Relaxed point defects in SiNi3 (Pm-3m)

Each is one defect in a periodic cell, named by the atoms that it adds and removes. Nearby atoms may have rearranged, and its site needn't be the most stable one. Unless it was free, the lattice is the bulk crystal's, which may come from another functional.

One interstitial C atom (CNi12Si4), relaxed in r2SCAN with the lattice free:
17
Lattice="-3.5287 -3.5287 -3.5287 -3.5287 -3.5287 3.5287 -3.5287 3.5287 3.5287" pbc="T T T"
Ni -5.29 -3.53 -1.757
Ni -3.579 -1.766 -1.757
Si -7.055 -3.53 0.008
Ni -5.29 -1.766 0.008
Si -7.055 -0.002 0.008
Si -3.526 -0.002 0.008
Ni -8.819 -3.53 1.772
Ni -5.29 -3.477 1.772
Ni -7.055 -1.766 1.772
Ni -3.526 -1.766 1.772
Ni -5.29 -0.055 1.772
C -5.29 1.763 1.772
Ni -3.473 1.763 1.772
Ni -8.819 -1.766 3.483
Ni -5.29 -1.766 3.536
Si -7.055 -0.002 3.536
Ni -5.29 1.763 3.59
